Relaxed surfaces of Ni3Ir13 (Amm2)

Miller indices refer to the conventional cell with roughly a = 5.5 Å, b = 8.7 Å, c = 9.4 Å. A slab's termination, or an adsorbate's site, needn't be the most stable one. Unless it was free, the lattice is the bulk crystal's, which may come from another functional.

A (001) slab (52 Ir and 12 Ni atoms), relaxed in RPBE with the first 32 atoms held:
64
Lattice="5.4796 0 0 0 17.5021 0 0 0 22.2091" pbc="T T F"
Ir 0 2.213 9.547
Ir 2.74 2.21 9.534
Ir 0 6.538 9.547
Ir 2.74 6.541 9.534
Ir 0 10.964 9.547
Ir 2.74 10.961 9.534
Ir 0 15.289 9.547
Ir 2.74 15.292 9.534
Ir 1.368 0 10.318
Ir 4.112 0 10.318
Ni 1.37 4.376 10.321
Ni 4.11 4.376 10.321
Ir 1.368 8.751 10.318
Ir 4.112 8.751 10.318
Ni 1.37 13.127 10.321
Ni 4.11 13.127 10.321
Ir 1.358 2.217 11.889
Ir 4.121 2.217 11.889
Ir 1.358 6.534 11.888
Ir 4.121 6.534 11.888
Ir 1.358 10.969 11.889
Ir 4.121 10.969 11.889
Ir 1.358 15.285 11.888
Ir 4.121 15.285 11.888
Ir 0 0 12.687
Ir 2.74 0 12.679
Ni 0 4.376 12.682
Ir 2.74 4.376 12.693
Ir 0 8.751 12.687
Ir 2.74 8.751 12.679
Ni 0 13.127 12.682
Ir 2.74 13.127 12.693
Ir 1.366 2.193 7.265
Ir 4.114 2.193 7.265
Ir 1.366 6.559 7.265
Ir 4.113 6.559 7.265
Ir 1.366 10.944 7.265
Ir 4.114 10.944 7.265
Ir 1.366 15.31 7.265
Ir 4.113 15.31 7.265
Ir 2.74 4.375 7.841
Ir 2.74 13.126 7.841
Ni 0 0.001 7.9
Ir 2.74 0.001 7.877
Ir 0 4.376 7.892
Ni 0 8.752 7.9
Ir 2.74 8.752 7.877
Ir 0 13.127 7.892
Ir 0 2.184 14.311
Ir 2.74 2.169 14.329
Ir 0 6.568 14.311
Ir 2.74 6.583 14.329
Ir 0 10.936 14.311
Ir 2.74 10.92 14.329
Ir 0 15.319 14.311
Ir 2.74 15.334 14.329
Ni 1.373 0.001 14.844
Ni 4.106 0.001 14.844
Ni 1.373 8.752 14.844
Ni 4.106 8.752 14.844
Ir 1.364 4.376 14.929
Ir 4.116 4.376 14.929
Ir 1.364 13.127 14.929
Ir 4.116 13.127 14.929

A (001) slab (52 Ir and 12 Ni atoms), relaxed in RPBE with the first 32 atoms held:
64
Lattice="5.4796 0 0 0 17.5021 0 0 0 22.2091" pbc="T T F"
Ir 1.364 4.376 6.03
Ir 4.116 4.376 6.03
Ir 1.364 13.127 6.03
Ir 4.116 13.127 6.03
Ni 1.373 0.001 6.115
Ni 4.106 0.001 6.115
Ni 1.373 8.752 6.115
Ni 4.106 8.752 6.115
Ir 0 2.184 6.648
Ir 2.74 2.169 6.63
Ir 0 6.568 6.648
Ir 2.74 6.583 6.63
Ir 0 10.936 6.648
Ir 2.74 10.92 6.63
Ir 0 15.319 6.648
Ir 2.74 15.334 6.63
Ir 0 0 8.272
Ir 2.74 0 8.28
Ni 0 4.376 8.277
Ir 2.74 4.376 8.266
Ir 0 8.751 8.272
Ir 2.74 8.751 8.28
Ni 0 13.127 8.277
Ir 2.74 13.127 8.266
Ir 1.358 2.217 9.07
Ir 4.121 2.217 9.07
Ir 1.358 6.534 9.071
Ir 4.121 6.534 9.071
Ir 1.358 10.969 9.07
Ir 4.121 10.969 9.07
Ir 1.358 15.285 9.071
Ir 4.121 15.285 9.071
Ir 1.374 0 10.63
Ir 4.105 0 10.63
Ni 1.35 4.376 10.595
Ni 4.13 4.376 10.595
Ir 1.374 8.751 10.63
Ir 4.105 8.751 10.63
Ni 1.35 13.127 10.595
Ni 4.13 13.127 10.595
Ir 0 2.212 11.377
Ir 2.74 2.256 11.371
Ir 0 6.54 11.377
Ir 2.74 6.496 11.371
Ir 0 10.963 11.377
Ir 2.74 11.007 11.371
Ir 2.74 15.247 11.371
Ir 0 15.291 11.377
Ni 0 0 13.037
Ir 2.74 0 13.048
Ir 0 4.376 13.032
Ni 0 8.751 13.037
Ir 2.74 8.751 13.048
Ir 0 13.127 13.032
Ir 2.74 4.376 13.093
Ir 2.74 13.127 13.093
Ir 1.368 2.192 13.66
Ir 4.112 2.192 13.66
Ir 1.368 6.56 13.66
Ir 4.112 6.56 13.66
Ir 1.368 10.943 13.66
Ir 4.112 10.943 13.66
Ir 1.368 15.311 13.66
Ir 4.112 15.311 13.66

A (001) slab with H added as an adsorbate (1 H, 52 Ir and 12 Ni atoms), relaxed in RPBE with the first 32 atoms held:
65
Lattice="5.4796 0 0 0 17.5021 0 0 0 22.2091" pbc="T T F"
Ir 1.364 4.376 6.03
Ir 4.116 4.376 6.03
Ir 1.364 13.127 6.03
Ir 4.116 13.127 6.03
Ni 1.373 0.001 6.115
Ni 4.106 0.001 6.115
Ni 1.373 8.752 6.115
Ni 4.106 8.752 6.115
Ir 0 2.184 6.648
Ir 2.74 2.169 6.63
Ir 0 6.568 6.648
Ir 2.74 6.583 6.63
Ir 0 10.936 6.648
Ir 2.74 10.92 6.63
Ir 0 15.319 6.648
Ir 2.74 15.334 6.63
Ir 0 0 8.272
Ir 2.74 0 8.28
Ni 0 4.376 8.277
Ir 2.74 4.376 8.266
Ir 0 8.751 8.272
Ir 2.74 8.751 8.28
Ni 0 13.127 8.277
Ir 2.74 13.127 8.266
Ir 1.358 2.217 9.07
Ir 4.121 2.217 9.07
Ir 1.358 6.534 9.071
Ir 4.121 6.534 9.071
Ir 1.358 10.969 9.07
Ir 4.121 10.969 9.07
Ir 1.358 15.285 9.071
Ir 4.121 15.285 9.071
Ir 1.377 0.002 10.632
Ir 4.103 0.002 10.632
Ni 1.354 4.381 10.602
Ni 4.126 4.381 10.602
Ir 1.377 8.755 10.637
Ir 4.103 8.755 10.637
Ni 1.35 13.131 10.601
Ni 4.129 13.131 10.601
Ir 0 2.212 11.375
Ir 2.74 2.26 11.37
Ir 0 6.541 11.387
Ir 2.74 6.516 11.374
Ir 0 10.973 11.376
Ir 2.74 11.016 11.366
Ir 0 15.293 11.378
Ir 2.74 15.251 11.371
Ni 0 0.004 13.033
Ir 0 4.369 13.016
Ni 0 8.775 13.005
Ir 0 13.137 13.031
Ir 2.74 0.006 13.051
Ir 2.74 4.384 13.081
Ir 2.74 8.763 13.053
Ir 2.74 13.138 13.09
Ir 1.373 2.197 13.66
Ir 4.107 2.197 13.66
Ir 1.376 6.558 13.702
Ir 4.103 6.558 13.702
Ir 1.373 10.953 13.658
Ir 4.107 10.953 13.658
Ir 1.37 15.319 13.664
Ir 4.11 15.319 13.664
H 0 6.98 14.791

A (001) slab with H added as an adsorbate (1 H, 52 Ir and 12 Ni atoms), relaxed in RPBE with the first 32 atoms held:
65
Lattice="5.4796 0 0 0 17.5021 0 0 0 22.2091" pbc="T T F"
Ir 1.366 2.193 6.015
Ir 4.114 2.193 6.015
Ir 1.366 6.559 6.015
Ir 4.113 6.559 6.015
Ir 1.366 10.944 6.015
Ir 4.114 10.944 6.015
Ir 1.366 15.31 6.015
Ir 4.113 15.31 6.015
Ni 0 0.001 6.65
Ir 2.74 0.001 6.627
Ir 0 4.376 6.642
Ir 2.74 4.375 6.591
Ni 0 8.752 6.65
Ir 2.74 8.752 6.627
Ir 0 13.127 6.642
Ir 2.74 13.126 6.591
Ir 0 2.213 8.297
Ir 2.74 2.21 8.284
Ir 0 6.538 8.297
Ir 2.74 6.541 8.284
Ir 0 10.964 8.297
Ir 2.74 10.961 8.284
Ir 0 15.289 8.297
Ir 2.74 15.292 8.284
Ir 1.368 0 9.068
Ir 4.112 0 9.068
Ni 1.37 4.376 9.071
Ni 4.11 4.376 9.071
Ir 1.368 8.751 9.068
Ir 4.112 8.751 9.068
Ni 1.37 13.127 9.071
Ni 4.11 13.127 9.071
Ir 1.355 2.219 10.625
Ir 4.125 2.219 10.625
Ir 1.356 6.531 10.624
Ir 4.124 6.531 10.624
Ir 1.355 10.969 10.621
Ir 4.125 10.969 10.621
Ir 1.355 15.283 10.621
Ir 4.125 15.283 10.621
Ni 0 4.378 11.322
Ni 0 13.126 11.33
Ir 0 -0.002 11.384
Ir 2.74 4.374 11.392
Ir 0 8.75 11.385
Ir 2.74 8.755 11.395
Ir 2.74 13.126 11.366
Ir 2.74 17.497 11.395
Ir 0 2.176 13.037
Ir 2.74 2.15 13.029
Ir 0 6.569 13.034
Ir 2.74 6.598 13.03
Ir 0 10.929 13.033
Ir 2.74 10.924 13.046
Ir 0 15.319 13.033
Ir 2.74 15.325 13.045
Ni 1.371 8.752 13.561
Ni 4.108 8.752 13.561
Ir 1.357 13.124 13.617
Ir 4.123 13.124 13.617
Ni 1.37 17.496 13.561
Ni 4.11 17.496 13.561
Ir 1.34 4.373 13.657
Ir 4.14 4.373 13.657
H 2.74 4.389 14.795

A (001) slab with H added as an adsorbate (1 H, 52 Ir and 12 Ni atoms), relaxed in RPBE with the first 32 atoms held:
65
Lattice="5.4796 0 0 0 17.5021 0 0 0 22.2091" pbc="T T F"
Ir 1.366 2.193 6.015
Ir 4.114 2.193 6.015
Ir 1.366 6.559 6.015
Ir 4.113 6.559 6.015
Ir 1.366 10.944 6.015
Ir 4.114 10.944 6.015
Ir 1.366 15.31 6.015
Ir 4.113 15.31 6.015
Ni 0 0.001 6.65
Ir 2.74 0.001 6.627
Ir 0 4.376 6.642
Ir 2.74 4.375 6.591
Ni 0 8.752 6.65
Ir 2.74 8.752 6.627
Ir 0 13.127 6.642
Ir 2.74 13.126 6.591
Ir 0 2.213 8.297
Ir 2.74 2.21 8.284
Ir 0 6.538 8.297
Ir 2.74 6.541 8.284
Ir 0 10.964 8.297
Ir 2.74 10.961 8.284
Ir 0 15.289 8.297
Ir 2.74 15.292 8.284
Ir 1.368 0 9.068
Ir 4.112 0 9.068
Ni 1.37 4.376 9.071
Ni 4.11 4.376 9.071
Ir 1.368 8.751 9.068
Ir 4.112 8.751 9.068
Ni 1.37 13.127 9.071
Ni 4.11 13.127 9.071
Ir 1.352 2.218 10.627
Ir 4.121 2.227 10.623
Ir 1.352 6.533 10.627
Ir 4.121 6.525 10.623
Ir 1.355 10.969 10.622
Ir 4.124 10.967 10.622
Ir 1.355 15.285 10.622
Ir 4.124 15.287 10.622
Ni 5.47 4.376 11.333
Ni 5.478 13.127 11.327
Ir 2.739 0.002 11.398
Ir 5.477 0 11.384
Ir 2.722 4.376 11.38
Ir 2.739 8.75 11.398
Ir 5.477 8.751 11.384
Ir 2.739 13.127 11.365
Ir 2.74 2.183 13.037
Ir 5.47 2.177 13.035
Ir 2.74 6.568 13.037
Ir 5.471 6.575 13.035
Ir 0.001 10.931 13.033
Ir 2.74 10.924 13.043
Ir 0.001 15.323 13.033
Ir 2.741 15.33 13.043
Ni 1.372 0.007 13.555
Ni 4.104 0.002 13.561
Ir 1.327 4.376 13.616
Ni 1.372 8.745 13.555
Ni 4.104 8.749 13.56
Ir 1.355 13.127 13.613
Ir 4.125 13.127 13.613
Ir 4.164 4.376 13.7
H 4.028 4.379 15.289

A (001) slab with S added as an adsorbate (52 Ir, 12 Ni and 1 S atoms), relaxed in RPBE with the first 32 atoms held:
65
Lattice="5.4796 0 0 0 17.5021 0 0 0 22.2091" pbc="T T F"
Ir 1.366 2.193 6.015
Ir 4.114 2.193 6.015
Ir 1.366 6.559 6.015
Ir 4.113 6.559 6.015
Ir 1.366 10.944 6.015
Ir 4.114 10.944 6.015
Ir 1.366 15.31 6.015
Ir 4.113 15.31 6.015
Ni 0 0.001 6.65
Ir 2.74 0.001 6.627
Ir 0 4.376 6.642
Ir 2.74 4.375 6.591
Ni 0 8.752 6.65
Ir 2.74 8.752 6.627
Ir 0 13.127 6.642
Ir 2.74 13.126 6.591
Ir 0 2.213 8.297
Ir 2.74 2.21 8.284
Ir 0 6.538 8.297
Ir 2.74 6.541 8.284
Ir 0 10.964 8.297
Ir 2.74 10.961 8.284
Ir 0 15.289 8.297
Ir 2.74 15.292 8.284
Ir 1.368 0 9.068
Ir 4.112 0 9.068
Ni 1.37 4.376 9.071
Ni 4.11 4.376 9.071
Ir 1.368 8.751 9.068
Ir 4.112 8.751 9.068
Ni 1.37 13.127 9.071
Ni 4.11 13.127 9.071
Ir 1.359 2.228 10.624
Ir 4.12 2.228 10.623
Ir 1.346 6.53 10.629
Ir 4.131 6.53 10.629
Ir 1.355 10.976 10.618
Ir 4.12 10.975 10.618
Ir 1.355 15.289 10.619
Ir 4.12 15.29 10.619
Ni 0 4.38 11.345
Ni 5.476 13.136 11.326
Ir 2.739 0 11.395
Ir 5.478 0.011 11.383
Ir 2.739 4.387 11.38
Ir 2.738 8.736 11.404
Ir 5.478 8.761 11.375
Ir 2.736 13.128 11.366
Ir 2.741 2.149 13.025
Ir 0 2.173 13.039
Ir 0 6.591 12.995
Ir 2.739 10.939 13.036
Ir 5.479 10.953 13.023
Ir 2.739 15.329 13.042
Ir 5.479 15.328 13.032
Ir 2.74 6.641 13.141
Ni 1.343 8.803 13.557
Ni 4.137 8.803 13.557
Ir 1.356 13.14 13.623
Ir 4.12 13.139 13.623
Ni 1.384 17.494 13.562
Ni 4.095 17.492 13.562
Ir 1.304 4.348 13.682
Ir 4.176 4.347 13.68
S 2.741 5.422 15.132

A (001) slab with S added as an adsorbate (52 Ir, 12 Ni and 1 S atoms), relaxed in RPBE with the first 32 atoms held:
65
Lattice="5.4796 0 0 0 17.5021 0 0 0 22.2091" pbc="T T F"
Ir 1.364 4.376 6.03
Ir 4.116 4.376 6.03
Ir 1.364 13.127 6.03
Ir 4.116 13.127 6.03
Ni 1.373 0.001 6.115
Ni 4.106 0.001 6.115
Ni 1.373 8.752 6.115
Ni 4.106 8.752 6.115
Ir 0 2.184 6.648
Ir 2.74 2.169 6.63
Ir 0 6.568 6.648
Ir 2.74 6.583 6.63
Ir 0 10.936 6.648
Ir 2.74 10.92 6.63
Ir 0 15.319 6.648
Ir 2.74 15.334 6.63
Ir 0 0 8.272
Ir 2.74 0 8.28
Ni 0 4.376 8.277
Ir 2.74 4.376 8.266
Ir 0 8.751 8.272
Ir 2.74 8.751 8.28
Ni 0 13.127 8.277
Ir 2.74 13.127 8.266
Ir 1.358 2.217 9.07
Ir 4.121 2.217 9.07
Ir 1.358 6.534 9.071
Ir 4.121 6.534 9.071
Ir 1.358 10.969 9.07
Ir 4.121 10.969 9.07
Ir 1.358 15.285 9.071
Ir 4.121 15.285 9.071
Ni 1.356 4.363 10.597
Ni 4.122 4.363 10.597
Ir 1.374 8.748 10.627
Ir 4.104 8.748 10.627
Ni 1.349 13.124 10.603
Ni 4.129 13.124 10.603
Ir 1.37 17.499 10.641
Ir 4.107 17.499 10.641
Ir 2.739 2.21 11.394
Ir 5.478 2.205 11.372
Ir 2.739 6.49 11.365
Ir 5.479 6.544 11.369
Ir 2.739 10.995 11.368
Ir 5.479 10.959 11.377
Ir 2.739 15.244 11.362
Ir 5.478 15.3 11.387
Ir 2.739 4.386 13.041
Ir 5.479 4.399 12.995
Ir 2.739 8.746 13.047
Ni 5.479 8.751 13.033
Ir 5.479 13.102 13.031
Ir 2.739 17.476 13.026
Ir 2.739 13.097 13.075
Ni 5.478 17.453 13.219
Ir 1.4 2.222 13.731
Ir 4.076 2.222 13.732
Ir 1.365 6.569 13.662
Ir 4.113 6.569 13.662
Ir 1.369 10.926 13.668
Ir 4.109 10.926 13.668
Ir 1.387 15.264 13.662
Ir 4.091 15.264 13.662
S 5.478 1.082 15.136

A (001) slab (52 Ir and 12 Ni atoms), relaxed in RPBE with the first 32 atoms held:
64
Lattice="5.4796 0 0 0 17.5021 0 0 0 22.2091" pbc="T T F"
Ir 1.366 2.193 6.015
Ir 4.114 2.193 6.015
Ir 1.366 6.559 6.015
Ir 4.113 6.559 6.015
Ir 1.366 10.944 6.015
Ir 4.114 10.944 6.015
Ir 1.366 15.31 6.015
Ir 4.113 15.31 6.015
Ni 0 0.001 6.65
Ir 2.74 0.001 6.627
Ir 0 4.376 6.642
Ir 2.74 4.375 6.591
Ni 0 8.752 6.65
Ir 2.74 8.752 6.627
Ir 0 13.127 6.642
Ir 2.74 13.126 6.591
Ir 0 2.213 8.297
Ir 2.74 2.21 8.284
Ir 0 6.538 8.297
Ir 2.74 6.541 8.284
Ir 0 10.964 8.297
Ir 2.74 10.961 8.284
Ir 0 15.289 8.297
Ir 2.74 15.292 8.284
Ir 1.368 0 9.068
Ir 4.112 0 9.068
Ni 1.37 4.376 9.071
Ni 4.11 4.376 9.071
Ir 1.368 8.751 9.068
Ir 4.112 8.751 9.068
Ni 1.37 13.127 9.071
Ni 4.11 13.127 9.071
Ir 1.354 2.218 10.622
Ir 4.126 2.218 10.622
Ir 1.354 6.536 10.622
Ir 4.126 6.536 10.622
Ir 1.355 10.969 10.622
Ir 4.125 10.969 10.622
Ir 1.354 15.287 10.622
Ir 4.126 15.287 10.622
Ni 0 4.377 11.327
Ni 0 13.128 11.326
Ir 0 0.002 11.387
Ir 2.74 0.001 11.397
Ir 2.74 4.378 11.365
Ir 0 8.753 11.387
Ir 2.74 8.753 11.397
Ir 2.74 13.129 11.364
Ir 0 2.183 13.032
Ir 2.74 2.175 13.044
Ir 0 6.573 13.032
Ir 2.74 6.581 13.045
Ir 0 10.934 13.031
Ir 2.74 10.927 13.044
Ir 0 15.325 13.032
Ir 2.74 15.332 13.044
Ni 1.374 0.003 13.56
Ni 4.106 0.003 13.56
Ir 1.36 4.378 13.614
Ir 4.12 4.378 13.614
Ni 1.376 8.754 13.56
Ni 4.104 8.754 13.56
Ir 1.357 13.13 13.612
Ir 4.123 13.13 13.612

A (001) slab (78 Ir and 18 Ni atoms), relaxed in r2SCAN with the first 32 atoms held:
96
Lattice="5.4244 0 0 0 17.2785 0 0 0 26.8004" pbc="T T F"
Ir 1.343 2.197 11.837
Ir 4.081 2.197 11.837
Ir 1.346 6.449 11.84
Ir 4.078 6.449 11.84
Ir 1.343 10.837 11.837
Ir 4.081 10.837 11.837
Ir 1.346 15.088 11.84
Ir 4.078 15.088 11.84
Ir 0 0.002 12.627
Ir 2.712 0.007 12.621
Ni 0 4.32 12.613
Ir 2.712 4.319 12.636
Ir 0 8.642 12.627
Ir 2.712 8.646 12.621
Ni 0 12.959 12.613
Ir 2.712 12.958 12.636
Ir 0 2.134 14.193
Ir 2.712 2.129 14.192
Ir 0 6.506 14.193
Ir 2.712 6.512 14.188
Ir 0 10.773 14.193
Ir 2.712 10.768 14.192
Ir 0 15.145 14.193
Ir 2.712 15.151 14.188
Ni 1.353 0.005 14.964
Ni 4.071 0.005 14.964
Ir 1.356 4.32 14.957
Ir 4.068 4.32 14.957
Ni 1.353 8.644 14.964
Ni 4.071 8.644 14.964
Ir 1.356 12.96 14.957
Ir 4.068 12.96 14.957
Ir 1.352 2.155 7.289
Ir 4.073 2.155 7.289
Ir 1.351 6.484 7.288
Ir 4.073 6.484 7.288
Ir 1.352 10.794 7.289
Ir 4.073 10.794 7.289
Ir 1.351 15.123 7.288
Ir 4.073 15.123 7.288
Ir 2.712 4.319 7.829
Ir 2.712 12.959 7.829
Ir 2.712 -0.001 7.903
Ir 0 4.318 7.9
Ni 0 8.636 7.922
Ir 2.712 8.638 7.903
Ir 0 12.958 7.9
Ni 0 17.275 7.922
Ir 0 2.192 9.53
Ir 2.712 2.237 9.533
Ir 2.712 6.397 9.535
Ir 0 6.454 9.529
Ir 0 10.831 9.53
Ir 2.712 10.876 9.533
Ir 2.712 15.037 9.535
Ir 0 15.094 9.529
Ir 1.36 0 10.279
Ir 4.064 0 10.279
Ni 1.331 4.322 10.29
Ni 4.093 4.322 10.29
Ir 1.36 8.64 10.279
Ir 4.064 8.64 10.279
Ni 1.331 12.961 10.29
Ni 4.093 12.961 10.29
Ir 1.344 2.134 16.523
Ir 4.081 2.134 16.523
Ir 1.341 6.51 16.522
Ir 4.083 6.51 16.522
Ir 1.344 10.773 16.523
Ir 4.081 10.773 16.523
Ir 1.341 15.15 16.522
Ir 4.083 15.15 16.522
Ni 0 8.636 17.15
Ni 0 17.275 17.15
Ir 2.712 0.001 17.249
Ir 2.712 8.64 17.249
Ir 0 4.321 17.262
Ir 2.712 4.327 17.278
Ir 0 12.961 17.262
Ir 2.712 12.966 17.278
Ir 0 2.175 18.878
Ir 2.712 2.168 18.892
Ir 0 6.462 18.882
Ir 2.712 6.467 18.901
Ir 0 10.815 18.878
Ir 2.712 10.807 18.892
Ir 0 15.101 18.882
Ir 2.712 15.106 18.901
Ir 1.321 0 19.442
Ir 4.103 0 19.442
Ni 1.386 4.322 19.422
Ni 4.038 4.322 19.422
Ir 1.321 8.639 19.442
Ir 4.103 8.639 19.442
Ni 1.386 12.961 19.422
Ni 4.038 12.961 19.422

A (010) slab (78 Ir and 18 Ni atoms), relaxed in r2SCAN with the first 32 atoms held:
96
Lattice="5.4244 0 0 0 18.7062 0 0 0 25.1581" pbc="T T F"
Ir 2.712 0.013 11.488
Ir 1.356 2.335 11.487
Ir 4.068 2.335 11.487
Ir 0 4.681 11.484
Ir 2.712 4.675 11.48
Ni 1.353 7.018 11.483
Ni 4.071 7.018 11.483
Ni 0 9.344 11.486
Ir 2.712 9.366 11.488
Ir 1.356 11.688 11.487
Ir 4.068 11.688 11.487
Ir 0 14.034 11.484
Ir 2.712 14.028 11.48
Ni 1.353 16.371 11.483
Ni 4.071 16.371 11.483
Ni 0 18.697 11.486
Ir 0 6.246 13.621
Ir 2.712 6.242 13.615
Ir 1.343 8.566 13.609
Ir 4.081 8.566 13.609
Ir 0 15.599 13.621
Ir 2.712 15.595 13.615
Ir 1.343 17.92 13.609
Ir 4.081 17.92 13.609
Ir 0 1.57 13.673
Ir 2.712 1.568 13.678
Ir 1.346 3.893 13.677
Ir 4.078 3.893 13.677
Ir 0 10.923 13.673
Ir 2.712 10.921 13.678
Ir 1.346 13.246 13.677
Ir 4.078 13.246 13.677
Ni 1.403 2.32 7.247
Ni 4.021 2.32 7.247
Ni 0 4.732 7.223
Ir 2.712 4.688 7.2
Ir 1.364 7.007 7.2
Ir 4.06 7.007 7.2
Ir 0 9.329 7.218
Ir 2.712 9.33 7.192
Ni 1.403 11.673 7.247
Ni 4.021 11.673 7.247
Ir 2.712 14.041 7.2
Ni 0 14.085 7.223
Ir 1.364 16.361 7.2
Ir 4.06 16.361 7.2
Ir 0 18.682 7.218
Ir 2.712 18.683 7.192
Ir 0 1.564 9.29
Ir 2.712 1.553 9.306
Ir 1.339 3.886 9.285
Ir 4.085 3.886 9.285
Ir 0 10.917 9.29
Ir 2.712 10.906 9.306
Ir 1.339 13.24 9.285
Ir 4.085 13.24 9.285
Ir 0 6.252 9.381
Ir 2.712 6.252 9.362
Ir 1.343 8.56 9.377
Ir 4.082 8.56 9.377
Ir 0 15.605 9.381
Ir 2.712 15.605 9.362
Ir 1.343 17.913 9.377
Ir 4.082 17.913 9.377
Ir 2.712 0.014 15.814
Ni 1.358 2.336 15.806
Ni 4.067 2.336 15.806
Ni 0 4.66 15.815
Ir 2.712 4.688 15.813
Ir 1.356 7 15.787
Ir 4.069 7 15.787
Ir 0 9.349 15.789
Ir 2.712 9.367 15.814
Ni 1.358 11.689 15.806
Ni 4.067 11.689 15.806
Ni 0 14.013 15.815
Ir 2.712 14.041 15.813
Ir 1.356 16.353 15.787
Ir 4.069 16.353 15.787
Ir 0 18.702 15.789
Ir 0 1.58 17.889
Ir 2.712 1.582 17.884
Ir 1.339 3.87 17.885
Ir 4.086 3.87 17.885
Ir 0 6.204 17.929
Ir 1.356 8.572 17.943
Ir 4.069 8.572 17.943
Ir 0 10.934 17.889
Ir 2.712 10.936 17.884
Ir 1.339 13.223 17.885
Ir 4.086 13.223 17.885
Ir 0 15.557 17.929
Ir 1.356 17.925 17.943
Ir 4.069 17.925 17.943
Ir 2.712 6.21 17.966
Ir 2.712 15.563 17.966

A (111) slab (78 Ir and 18 Ni atoms), relaxed in r2SCAN with the first 32 atoms held:
96
Lattice="8.3629 0 0 -0.7679 12.712 0 0 0 24.9887" pbc="T T F"
Ir 3.771 0.562 11.314
Ir 1.531 2.112 11.283
Ir 7.731 3.698 11.287
Ir 5.572 5.337 11.3
Ir 3.387 6.918 11.314
Ir 1.147 8.468 11.283
Ir 7.347 10.054 11.287
Ir 5.188 11.693 11.3
Ni 8.36 0.005 11.633
Ni 6.181 1.583 11.635
Ir 3.988 3.173 11.634
Ir 1.804 4.768 11.636
Ni 7.976 6.361 11.633
Ni 5.797 7.939 11.635
Ir 3.604 9.529 11.634
Ir 1.42 11.124 11.636
Ir 8.151 2.007 13.325
Ir 5.967 3.59 13.344
Ir 7.767 8.363 13.325
Ir 5.583 9.946 13.344
Ir 2.01 0.45 13.374
Ir 3.8 5.23 13.377
Ir 1.626 6.806 13.374
Ir 3.416 11.586 13.377
Ni 4.418 1.477 13.701
Ir 2.234 3.066 13.7
Ir 0.044 4.662 13.698
Ir 6.23 6.24 13.706
Ni 4.034 7.833 13.701
Ir 1.85 9.422 13.7
Ir -0.339 11.018 13.698
Ir 5.846 12.596 13.706
Ir 5.065 2.365 7.238
Ir 2.885 3.988 7.242
Ir 4.681 8.721 7.238
Ir 2.501 10.344 7.242
Ir 7.335 0.788 7.283
Ir 0.703 5.537 7.27
Ir 6.951 7.144 7.283
Ir 0.319 11.893 7.27
Ir 7.479 3.328 7.52
Ir 5.311 4.968 7.519
Ir 7.095 9.684 7.52
Ir 4.927 11.324 7.519
Ni 3.494 0.176 7.57
Ni 1.284 1.782 7.576
Ni 3.11 6.532 7.57
Ni 0.9 8.138 7.576
Ir 5.511 0.657 9.227
Ir 3.284 2.204 9.166
Ir 1.112 3.798 9.207
Ir 7.312 5.444 9.244
Ir 5.127 7.013 9.227
Ir 2.9 8.56 9.166
Ir 0.728 10.154 9.207
Ir 6.928 11.8 9.244
Ir 1.757 0.105 9.608
Ni 7.927 1.68 9.627
Ir 5.766 3.283 9.582
Ir 3.566 4.884 9.589
Ir 1.373 6.461 9.608
Ni 7.543 8.036 9.627
Ir 5.382 9.639 9.582
Ir 3.182 11.24 9.589
Ir 0.262 0.365 15.421
Ir 6.383 1.905 15.393
Ir 4.21 3.458 15.396
Ir 2.066 5.126 15.4
Ir -0.122 6.721 15.421
Ir 5.999 8.261 15.393
Ir 3.826 9.814 15.396
Ir 1.682 11.482 15.4
Ni 4.492 6.199 15.727
Ni 4.108 12.555 15.727
Ni 2.653 1.391 15.77
Ir 0.487 2.978 15.787
Ir 6.665 4.574 15.777
Ni 2.269 7.747 15.77
Ir 0.103 9.334 15.787
Ir 6.281 10.93 15.777
Ir 4.663 1.859 17.445
Ir 2.503 3.455 17.449
Ir 4.279 8.215 17.445
Ir 2.119 9.811 17.449
Ir 6.882 0.276 17.456
Ir 0.347 5.066 17.461
Ir 6.498 6.632 17.456
Ir -0.037 11.422 17.461
Ni 0.932 1.298 17.707
Ir 4.901 4.494 17.711
Ir 2.782 6.092 17.687
Ni 0.548 7.654 17.707
Ir 4.517 10.85 17.711
Ir 2.398 12.448 17.687
Ir 7.073 2.868 17.751
Ir 6.689 9.224 17.751

A (013) slab (52 Ir and 12 Ni atoms, net moment 0.8 μB), relaxed in r2SCAN with the first 24 atoms held:
64
Lattice="5.4244 0 0 0 13.7787 0 0 0 25.3325" pbc="T T F"
Ir 1.346 9.863 10.837
Ir 4.078 9.863 10.837
Ir 0 12.193 10.832
Ir 2.712 12.195 10.825
Ir 2.712 0.945 11.583
Ir 0 0.951 11.583
Ir 1.356 3.267 11.559
Ir 4.068 3.267 11.559
Ir 1.343 5.863 12.276
Ir 4.081 5.863 12.276
Ni 0 8.123 12.286
Ir 2.712 8.129 12.308
Ir 0 10.715 13.03
Ir 2.712 10.72 13.024
Ni 1.353 12.988 13.03
Ni 4.071 12.988 13.03
Ir 1.346 1.737 13.769
Ir 4.078 1.737 13.769
Ir 0 4.066 13.765
Ir 2.712 4.069 13.757
Ir 0 6.603 14.515
Ir 2.712 6.597 14.515
Ir 1.356 8.919 14.491
Ir 4.068 8.919 14.491
Ni 1.31 1.737 7.342
Ni 4.114 1.737 7.342
Ir 0 13.28 7.278
Ir 2.712 13.286 7.27
Ir 1.344 4.33 7.934
Ir 4.08 4.33 7.934
Ir 0 6.606 8.044
Ir 2.712 6.604 8.03
Ir 1.36 11.373 8.57
Ir 4.064 11.373 8.57
Ir 0 9.113 8.687
Ir 2.712 9.097 8.673
Ir 2.712 2.501 9.335
Ir 1.344 0.214 9.385
Ir 4.08 0.214 9.385
Ni 0 2.513 9.386
Ir 0 5.056 10.102
Ir 2.712 5.057 10.099
Ni 1.346 7.373 10.128
Ni 4.079 7.373 10.128
Ir 1.345 11.475 15.236
Ir 4.079 11.475 15.236
Ni 0 13.744 15.17
Ir 2.712 13.758 15.214
Ni 1.342 4.824 15.892
Ni 4.083 4.824 15.892
Ir 0 2.536 15.958
Ir 2.712 2.521 15.973
Ir 1.333 7.399 16.746
Ir 4.092 7.399 16.746
Ir 0 9.683 16.705
Ir 2.712 9.656 16.687
Ir 0 12.314 17.347
Ir 1.352 0.725 17.419
Ir 4.072 0.725 17.419
Ir 2.712 12.274 17.37
Ni 0 5.543 17.879
Ir 2.712 5.505 17.896
Ir 1.308 3.352 18.031
Ir 4.116 3.352 18.031
